Relaxed structures from a DFT study of Rh(acac)3 adsorbed on Rh(111) precovered with 15.9 Si per nm²

They can include metastable forms and reference structures, such as a clean host or a free molecule. Learned potentials proposed many of the starting structures, and made any amorphous part.

A slab (C15H21O6Rh101Si25), relaxed in rev-vdW-DF2 with the first 50 atoms held:
168
Lattice="13.4753 0 0 -6.7377 11.67 0 0 0 32.5" pbc="T T F"
Rh 0 1.556 6
Rh 2.695 1.556 6
Rh 5.39 1.556 6
Rh 8.085 1.556 6
Rh 10.78 1.556 6
Rh -1.347 3.89 6
Rh 1.348 3.89 6
Rh 4.043 3.89 6
Rh 6.738 3.89 6
Rh 9.433 3.89 6
Rh -2.695 6.224 6
Rh 0 6.224 6
Rh 2.695 6.224 6
Rh 5.39 6.224 6
Rh 8.085 6.224 6
Rh -4.043 8.558 6
Rh -1.347 8.558 6
Rh 1.348 8.558 6
Rh 4.043 8.558 6
Rh 6.738 8.558 6
Rh -5.39 10.892 6
Rh -2.695 10.892 6
Rh 0 10.892 6
Rh 2.695 10.892 6
Rh 5.39 10.892 6
Rh 1.348 0.778 8.2
Rh 4.043 0.778 8.2
Rh 6.738 0.778 8.2
Rh 9.433 0.778 8.2
Rh 12.128 0.778 8.2
Rh 0 3.112 8.2
Rh 2.695 3.112 8.2
Rh 5.39 3.112 8.2
Rh 8.085 3.112 8.2
Rh 10.78 3.112 8.2
Rh -1.347 5.446 8.2
Rh 1.348 5.446 8.2
Rh 4.043 5.446 8.2
Rh 6.738 5.446 8.2
Rh 9.433 5.446 8.2
Rh -2.695 7.78 8.2
Rh 0 7.78 8.2
Rh 2.695 7.78 8.2
Rh 5.39 7.78 8.2
Rh 8.085 7.78 8.2
Rh -4.043 10.114 8.2
Rh -1.347 10.114 8.2
Rh 1.348 10.114 8.2
Rh 4.043 10.114 8.2
Rh 6.738 10.114 8.2
Rh 2.689 0.003 10.366
Rh 5.385 0.003 10.366
Rh 8.079 0.003 10.366
Rh 10.775 0.003 10.367
Rh 13.469 0.003 10.368
Rh 1.342 2.337 10.367
Rh 4.037 2.337 10.366
Rh 6.732 2.338 10.366
Rh 9.428 2.338 10.367
Rh 12.123 2.337 10.368
Rh -0.006 4.672 10.367
Rh 2.689 4.672 10.365
Rh 5.385 4.672 10.366
Rh 8.08 4.672 10.367
Rh 10.775 4.67 10.367
Rh -1.353 7.005 10.366
Rh 1.341 7.006 10.367
Rh 4.038 7.005 10.368
Rh 6.732 7.005 10.368
Rh 9.427 7.005 10.366
Rh -2.701 9.34 10.365
Rh -0.005 9.34 10.366
Rh 2.69 9.339 10.368
Rh 5.384 9.339 10.368
Rh 8.078 9.34 10.366
Rh -0.005 1.559 12.648
Rh 2.689 1.558 12.644
Rh 5.383 1.558 12.644
Rh 8.079 1.559 12.639
Rh 10.775 1.559 12.645
Rh -1.354 3.893 12.648
Rh 1.34 3.893 12.641
Rh 4.037 3.893 12.639
Rh 6.731 3.894 12.644
Rh 9.426 3.894 12.648
Rh -2.701 6.226 12.641
Rh -0.006 6.228 12.648
Rh 2.689 6.23 12.643
Rh 8.078 6.227 12.647
Rh -4.05 8.562 12.636
Rh -1.352 8.562 12.64
Rh 1.341 8.563 12.65
Rh 4.036 8.562 12.648
Rh 6.732 8.562 12.648
Rh -5.395 10.896 12.649
Rh -2.701 10.9 12.643
Rh -0.009 10.895 12.647
Rh 2.689 10.895 12.644
Rh 5.384 10.896 12.648
Rh 5.384 6.227 12.651
Si 2.693 0.003 14.588
Si 5.384 0.006 14.591
Si 8.077 0.002 14.567
Si 10.772 0.004 14.578
Si 13.471 0.002 14.58
Si 1.347 2.338 14.574
Si 4.036 2.334 14.572
Si 6.733 2.335 14.565
Si 9.428 2.335 14.57
Si 12.124 2.335 14.579
Si -0.004 4.67 14.579
Si 2.687 4.672 14.56
Si 5.381 4.664 14.576
Si 8.078 4.669 14.581
Si 10.774 4.672 14.579
Si -4.046 7.007 14.564
Si -1.356 7.008 14.57
Si 1.344 7.006 14.579
Si 4.037 7.004 14.579
Si 6.734 7.006 14.58
Si -5.39 9.339 14.577
Si -2.7 9.347 14.557
Si -0.011 9.34 14.583
Si 2.69 9.341 14.579
Si 5.385 9.341 14.578
H -2.543 8.123 17.308
H 3.709 4.076 17.518
H 7.945 2.334 17.568
H 8.111 0.553 17.664
H 2.313 2.961 17.666
H 5.775 3.081 17.692
H -4.176 8.683 17.725
C -3.271 8.214 18.133
C 7.816 1.459 18.218
C 3.182 3.388 18.191
C 5.433 2.267 18.331
H -3.499 7.202 18.493
C 6.399 1.315 18.707
C 4.072 2.278 18.685
O -2.856 10.335 19.046
H 8.489 1.542 19.084
H 2.795 3.952 19.054
C -2.684 9.078 19.216
O 3.471 1.421 19.426
O 6.212 0.297 19.461
H -1.934 7.372 20.238
C -1.989 8.459 20.271
Rh 4.477 0 20.419
C -1.34 9.087 21.342
O -3.97 11.248 21.373
O -1.307 10.347 21.581
O 5.084 1.421 21.694
H -0.673 7.183 22.145
H -6.45 11.655 22.209
C -0.582 8.256 22.346
H 0.481 8.539 22.321
C 2.403 0.222 22.417
C 4.365 1.778 22.693
H 5.163 3.755 22.889
C -5.672 11.461 22.963
C 3.115 1.251 23.057
H -5.662 10.377 23.145
H -0.952 8.473 23.358
C 4.979 2.876 23.524
H 0.808 0.315 23.89
H 2.647 1.684 23.941
H 5.956 2.542 23.903
H 4.342 3.164 24.367

A slab (C15H21O6Rh101Si25), relaxed in rev-vdW-DF2 with the first 50 atoms held:
168
Lattice="13.4753 0 0 -6.7377 11.67 0 0 0 32.5" pbc="T T F"
Rh 0 1.556 6
Rh 2.695 1.556 6
Rh 5.39 1.556 6
Rh 8.085 1.556 6
Rh 10.78 1.556 6
Rh -1.347 3.89 6
Rh 1.348 3.89 6
Rh 4.043 3.89 6
Rh 6.738 3.89 6
Rh 9.433 3.89 6
Rh -2.695 6.224 6
Rh 0 6.224 6
Rh 2.695 6.224 6
Rh 5.39 6.224 6
Rh 8.085 6.224 6
Rh -4.043 8.558 6
Rh -1.347 8.558 6
Rh 1.348 8.558 6
Rh 4.043 8.558 6
Rh 6.738 8.558 6
Rh -5.39 10.892 6
Rh -2.695 10.892 6
Rh 0 10.892 6
Rh 2.695 10.892 6
Rh 5.39 10.892 6
Rh 1.348 0.778 8.2
Rh 4.043 0.778 8.2
Rh 6.738 0.778 8.2
Rh 9.433 0.778 8.2
Rh 12.128 0.778 8.2
Rh 0 3.112 8.2
Rh 2.695 3.112 8.2
Rh 5.39 3.112 8.2
Rh 8.085 3.112 8.2
Rh 10.78 3.112 8.2
Rh -1.347 5.446 8.2
Rh 1.348 5.446 8.2
Rh 4.043 5.446 8.2
Rh 6.738 5.446 8.2
Rh 9.433 5.446 8.2
Rh -2.695 7.78 8.2
Rh 0 7.78 8.2
Rh 2.695 7.78 8.2
Rh 5.39 7.78 8.2
Rh 8.085 7.78 8.2
Rh -4.043 10.114 8.2
Rh -1.347 10.114 8.2
Rh 1.348 10.114 8.2
Rh 4.043 10.114 8.2
Rh 6.738 10.114 8.2
Rh 2.689 0.004 10.367
Rh 5.385 0.004 10.368
Rh 8.079 0.003 10.369
Rh 10.774 0.003 10.367
Rh 13.47 0.003 10.366
Rh 1.343 2.338 10.367
Rh 4.037 2.337 10.368
Rh 6.732 2.337 10.368
Rh 9.426 2.338 10.367
Rh 12.122 2.338 10.366
Rh -0.006 4.671 10.367
Rh 2.689 4.671 10.367
Rh 5.384 4.671 10.367
Rh 8.079 4.671 10.368
Rh 10.774 4.671 10.366
Rh -1.353 7.005 10.366
Rh 1.342 7.006 10.366
Rh 4.037 7.005 10.366
Rh 6.732 7.005 10.367
Rh 9.427 7.005 10.367
Rh -2.701 9.34 10.366
Rh -0.006 9.34 10.366
Rh 2.689 9.34 10.367
Rh 5.385 9.339 10.366
Rh 8.079 9.339 10.366
Rh -0.006 1.561 12.639
Rh 2.689 1.56 12.647
Rh 5.384 1.56 12.648
Rh 8.079 1.56 12.648
Rh 10.773 1.56 12.641
Rh -1.354 3.896 12.646
Rh 1.34 3.895 12.65
Rh 4.035 3.894 12.648
Rh 6.731 3.894 12.647
Rh 9.427 3.894 12.649
Rh -2.701 6.226 12.642
Rh -0.006 6.226 12.644
Rh 2.689 6.226 12.64
Rh 5.385 6.227 12.644
Rh 8.079 6.227 12.647
Rh -4.05 8.562 12.642
Rh -1.353 8.561 12.639
Rh 1.341 8.562 12.643
Rh 4.036 8.563 12.644
Rh 6.731 8.562 12.649
Rh -5.395 10.895 12.643
Rh -2.702 10.897 12.646
Rh 5.382 10.894 12.641
Rh -0.006 10.895 12.651
Rh 2.689 10.896 12.651
Si 2.687 0.005 14.579
Si 5.384 0.003 14.579
Si 8.081 0.004 14.58
Si 10.78 0.007 14.577
Si 13.468 0 14.559
Si 1.34 2.339 14.574
Si 4.037 2.338 14.579
Si 6.733 2.338 14.577
Si 9.43 2.338 14.579
Si 12.12 2.341 14.565
Si -2.698 4.673 14.585
Si -0.008 4.672 14.593
Si 2.687 4.674 14.579
Si 5.383 4.672 14.578
Si 8.08 4.67 14.579
Si -4.045 7.005 14.571
Si -1.352 7.002 14.569
Si 1.342 7.003 14.568
Si 4.039 7.005 14.565
Si 6.733 7.004 14.579
Si -2.702 9.338 14.565
Si -0.008 9.332 14.576
Si 2.688 9.335 14.577
Si 5.382 9.34 14.579
Si 8.08 9.339 14.579
H 0.213 1.405 17.291
H 3.058 6.045 17.617
H -3.037 7.142 17.634
H 2.57 7.766 17.61
H -1.943 8.558 17.555
H 0.284 8.001 17.691
H 11.997 1.357 17.824
C -0.442 1.198 18.154
C 2.625 6.858 18.223
C -2.315 7.752 18.2
C 0.126 7.148 18.351
H 13.178 0.152 18.451
C 1.275 6.435 18.741
C -1.204 6.875 18.715
O -0.587 3.333 19.111
H 3.304 7.026 19.072
H -2.857 8.188 19.053
C -0.102 2.157 19.263
O 1.314 5.423 19.525
O -1.605 5.926 19.478
H 1.041 0.677 20.271
C 0.716 1.715 20.318
Rh -0.317 4.769 20.485
C 1.175 2.467 21.408
O -1.897 3.991 21.438
O 0.898 3.693 21.659
O -0.044 6.298 21.75
H 2.28 0.772 22.2
H 9.062 3.856 22.252
C 2.093 1.829 22.42
H 3.05 2.371 22.433
C -2.404 4.553 22.471
C -0.831 6.502 22.738
H -0.451 8.602 22.907
C 9.855 3.847 23.015
C -1.94 5.72 23.102
H 10.1 2.794 23.214
H 1.654 1.922 23.424
C -0.477 7.717 23.558
H 9.48 4.315 23.931
H -2.499 6.051 23.976
H 0.534 7.592 23.974
H -1.186 7.887 24.376

A slab (C15H21O6Rh101Si25), relaxed in rev-vdW-DF2 with the first 50 atoms held:
168
Lattice="13.4753 0 0 -6.7377 11.67 0 0 0 32.5" pbc="T T F"
Rh 0 1.556 6
Rh 2.695 1.556 6
Rh 5.39 1.556 6
Rh 8.085 1.556 6
Rh 10.78 1.556 6
Rh -1.347 3.89 6
Rh 1.348 3.89 6
Rh 4.043 3.89 6
Rh 6.738 3.89 6
Rh 9.433 3.89 6
Rh -2.695 6.224 6
Rh 0 6.224 6
Rh 2.695 6.224 6
Rh 5.39 6.224 6
Rh 8.085 6.224 6
Rh -4.043 8.558 6
Rh -1.347 8.558 6
Rh 1.348 8.558 6
Rh 4.043 8.558 6
Rh 6.738 8.558 6
Rh -5.39 10.892 6
Rh -2.695 10.892 6
Rh 0 10.892 6
Rh 2.695 10.892 6
Rh 5.39 10.892 6
Rh 1.348 0.778 8.2
Rh 4.043 0.778 8.2
Rh 6.738 0.778 8.2
Rh 9.433 0.778 8.2
Rh 12.128 0.778 8.2
Rh 0 3.112 8.2
Rh 2.695 3.112 8.2
Rh 5.39 3.112 8.2
Rh 8.085 3.112 8.2
Rh 10.78 3.112 8.2
Rh -1.347 5.446 8.2
Rh 1.348 5.446 8.2
Rh 4.043 5.446 8.2
Rh 6.738 5.446 8.2
Rh 9.433 5.446 8.2
Rh -2.695 7.78 8.2
Rh 0 7.78 8.2
Rh 2.695 7.78 8.2
Rh 5.39 7.78 8.2
Rh 8.085 7.78 8.2
Rh -4.043 10.114 8.2
Rh -1.347 10.114 8.2
Rh 1.348 10.114 8.2
Rh 4.043 10.114 8.2
Rh 6.738 10.114 8.2
Rh 2.69 0.004 10.367
Rh 5.384 0.004 10.367
Rh 8.08 0.004 10.367
Rh 10.775 0.004 10.366
Rh 13.469 0.004 10.367
Rh 1.342 2.337 10.368
Rh 4.037 2.337 10.367
Rh 6.732 2.337 10.367
Rh 9.427 2.337 10.369
Rh 12.122 2.337 10.368
Rh -0.006 4.671 10.368
Rh 2.688 4.672 10.367
Rh 5.385 4.671 10.365
Rh 8.081 4.672 10.367
Rh 10.775 4.671 10.369
Rh -1.353 7.005 10.367
Rh 1.341 7.004 10.366
Rh 4.036 7.006 10.367
Rh 6.733 7.005 10.365
Rh 9.427 7.005 10.367
Rh -2.701 9.34 10.366
Rh -0.006 9.339 10.365
Rh 2.69 9.34 10.367
Rh 5.384 9.34 10.367
Rh 8.079 9.339 10.366
Rh -0.006 1.56 12.646
Rh 2.689 1.559 12.65
Rh 5.384 1.559 12.648
Rh 8.079 1.56 12.65
Rh 10.774 1.558 12.649
Rh -1.353 3.894 12.648
Rh 1.342 3.894 12.649
Rh 4.035 3.894 12.639
Rh 6.734 3.893 12.637
Rh 9.427 3.894 12.649
Rh -2.701 6.227 12.649
Rh -0.005 6.228 12.649
Rh 2.69 6.229 12.649
Rh 5.383 6.232 12.639
Rh -4.047 8.56 12.642
Rh -1.356 8.56 12.64
Rh 1.344 8.56 12.637
Rh 4.037 8.561 12.65
Rh 6.728 8.56 12.642
Rh -5.396 10.896 12.639
Rh -0.006 10.898 12.64
Rh 2.69 10.895 12.644
Rh 5.382 10.894 12.643
Rh 8.077 6.228 12.65
Rh -2.701 10.896 12.651
Si 5.389 4.678 14.548
Si 2.686 0 14.58
Si 5.389 0.001 14.581
Si 8.082 0 14.572
Si 13.468 0.001 14.567
Si 1.342 2.337 14.58
Si 4.039 2.34 14.573
Si 6.729 2.343 14.578
Si 9.428 2.337 14.579
Si 12.123 2.335 14.579
Si -0.004 4.673 14.58
Si 2.692 4.676 14.576
Si 8.076 4.672 14.579
Si 10.775 4.671 14.579
Si -1.35 7.007 14.579
Si 1.346 7.012 14.582
Si 4.04 7.004 14.593
Si 6.726 7.008 14.587
Si 9.426 7.005 14.579
Si -2.701 9.337 14.579
Si -0.009 9.337 14.551
Si 2.692 9.335 14.576
Si 5.386 9.339 14.587
Si 8.077 9.334 14.554
Si 4.038 11.667 14.582
H 4.113 4.116 17.304
H 1.215 10.146 17.318
H -5.573 9.723 17.369
H 5.802 4.39 17.784
H 0.616 8.537 17.776
H 6.763 11.004 17.828
C 4.801 4.154 18.167
C 0.904 9.52 18.173
C 7.483 10.277 18.226
H 4.802 3.163 18.64
H 0.039 10.004 18.646
H -5.165 10.799 18.726
O 4.81 6.396 18.869
O 2.843 8.395 18.87
O 5.553 9.109 18.883
C 4.342 5.23 19.117
C 2.06 9.376 19.127
C 6.789 9.313 19.153
C 3.444 4.883 20.142
Rh 4.401 7.961 20.059
H 3.142 3.838 20.181
C 7.532 8.716 20.186
H -4.893 8.999 20.247
C 2.201 10.315 20.163
H 1.44 11.093 20.212
C 2.889 5.731 21.111
C 7.078 7.792 21.139
C 3.214 10.37 21.132
O 3.135 6.98 21.262
O 5.879 7.356 21.267
O 4.18 9.54 21.272
H 10.888 0.398 22.038
H 9.101 0.492 22.017
H 1.733 4.105 21.971
H 0.949 5.714 22.013
H 8.079 6.13 22.042
H 9.055 7.63 22.024
C 1.905 5.178 22.11
C 8.044 7.225 22.147
C 3.22 11.49 22.141
H 2.276 5.361 23.129
H 7.683 7.442 23.162
H 3.211 11.068 23.157

A slab (C15H21O6Rh101Si25), relaxed in rev-vdW-DF2 with the first 50 atoms held:
168
Lattice="13.4753 0 0 -6.7377 11.67 0 0 0 32.5" pbc="T T F"
Rh 0 1.556 6
Rh 2.695 1.556 6
Rh 5.39 1.556 6
Rh 8.085 1.556 6
Rh 10.78 1.556 6
Rh -1.347 3.89 6
Rh 1.348 3.89 6
Rh 4.043 3.89 6
Rh 6.738 3.89 6
Rh 9.433 3.89 6
Rh -2.695 6.224 6
Rh 0 6.224 6
Rh 2.695 6.224 6
Rh 5.39 6.224 6
Rh 8.085 6.224 6
Rh -4.043 8.558 6
Rh -1.347 8.558 6
Rh 1.348 8.558 6
Rh 4.043 8.558 6
Rh 6.738 8.558 6
Rh -5.39 10.892 6
Rh -2.695 10.892 6
Rh 0 10.892 6
Rh 2.695 10.892 6
Rh 5.39 10.892 6
Rh 1.348 0.778 8.2
Rh 4.043 0.778 8.2
Rh 6.738 0.778 8.2
Rh 9.433 0.778 8.2
Rh 12.128 0.778 8.2
Rh 0 3.112 8.2
Rh 2.695 3.112 8.2
Rh 5.39 3.112 8.2
Rh 8.085 3.112 8.2
Rh 10.78 3.112 8.2
Rh -1.347 5.446 8.2
Rh 1.348 5.446 8.2
Rh 4.043 5.446 8.2
Rh 6.738 5.446 8.2
Rh 9.433 5.446 8.2
Rh -2.695 7.78 8.2
Rh 0 7.78 8.2
Rh 2.695 7.78 8.2
Rh 5.39 7.78 8.2
Rh 8.085 7.78 8.2
Rh -4.043 10.114 8.2
Rh -1.347 10.114 8.2
Rh 1.348 10.114 8.2
Rh 4.043 10.114 8.2
Rh 6.738 10.114 8.2
Rh 2.689 0.002 10.366
Rh 5.385 0.004 10.366
Rh 8.08 0.002 10.365
Rh 10.775 0.003 10.367
Rh 13.469 0.003 10.367
Rh 1.342 2.337 10.366
Rh 4.037 2.338 10.366
Rh 6.731 2.338 10.366
Rh 9.428 2.338 10.366
Rh 12.122 2.338 10.367
Rh -0.006 4.672 10.367
Rh 2.69 4.672 10.366
Rh 5.385 4.672 10.367
Rh 8.079 4.671 10.367
Rh 10.775 4.671 10.367
Rh -1.353 7.005 10.367
Rh 1.342 7.005 10.368
Rh 4.037 7.005 10.368
Rh 6.732 7.005 10.368
Rh 9.427 7.005 10.367
Rh -2.7 9.339 10.366
Rh -0.005 9.339 10.366
Rh 2.689 9.338 10.367
Rh 5.384 9.339 10.368
Rh 8.079 9.339 10.366
Rh -0.008 1.558 12.641
Rh 2.692 1.556 12.643
Rh 5.381 1.559 12.646
Rh 8.078 1.56 12.638
Rh 10.775 1.56 12.646
Rh -1.353 3.893 12.648
Rh 1.342 3.893 12.638
Rh 4.038 3.891 12.644
Rh 6.731 3.894 12.644
Rh 9.426 3.894 12.645
Rh -2.701 6.227 12.646
Rh 2.689 6.228 12.646
Rh 8.079 6.227 12.649
Rh -4.048 8.562 12.64
Rh -1.352 8.561 12.642
Rh 4.036 8.561 12.649
Rh 6.73 8.561 12.645
Rh -5.395 10.898 12.646
Rh -2.7 10.899 12.644
Rh -0.011 10.895 12.642
Rh 2.691 10.894 12.641
Rh -0.006 6.227 12.65
Rh 5.384 6.226 12.65
Rh 1.341 8.562 12.65
Rh 5.384 10.896 12.65
Si -0.003 0.004 14.581
Si 2.696 0 14.59
Si 5.384 0.009 14.593
Si 10.771 0.006 14.578
Si 1.344 2.329 14.554
Si 4.032 2.335 14.589
Si 6.727 2.336 14.568
Si 9.425 2.337 14.567
Si 12.124 2.337 14.579
Si 0 4.668 14.576
Si 2.693 4.668 14.566
Si 5.384 4.665 14.582
Si 8.079 4.668 14.579
Si 10.775 4.671 14.579
Si -4.047 7.009 14.573
Si -1.356 7.007 14.579
Si 1.342 7.005 14.579
Si 4.037 7.002 14.579
Si 6.733 7.005 14.579
Si -5.395 9.343 14.564
Si -2.695 9.345 14.562
Si -0.011 9.342 14.582
Si 2.69 9.34 14.579
Si 5.385 9.339 14.579
Si 1.338 11.666 14.552
H 8.121 0.858 17.206
H 1.55 2.996 17.324
H -4.4 9.009 17.303
H 7.736 2.487 17.795
H -2.789 8.474 17.822
H 2.003 4.642 17.882
C 8.045 1.481 18.114
C 1.743 3.623 18.203
C -3.793 8.737 18.184
H 9.038 1.52 18.58
H -4.261 7.867 18.662
O 5.803 1.218 18.765
O 3.043 1.767 18.826
H 0.812 3.684 18.791
O -2.809 10.774 18.814
C 7.012 0.89 19.037
C 2.83 3.01 19.047
C -3.714 9.918 19.114
Rh 4.291 0.699 19.98
C 3.476 3.817 20
H 3.194 4.87 20.006
C 7.441 0.033 20.065
H 1.775 11.517 20.118
C -4.626 10 20.181
H 8.138 9.18 20.269
C 4.413 3.415 20.962
C -0.092 11.052 21.019
C -4.731 11.022 21.136
O 2.761 0.383 21.235
O 4.843 2.223 21.156
O -1.359 11.174 21.165
H 4.583 5.435 21.742
H 6.093 4.473 21.757
C 5.003 4.435 21.901
H 0.094 9.114 21.908
H 1.631 10.03 21.857
C 0.549 10.11 22.007
H 0.247 0.15 22.056
H 7.075 10.034 22.113
C -5.817 10.959 22.18
H 4.825 4.124 22.94
H 0.346 10.459 23.03
H -5.367 11.04 23.18
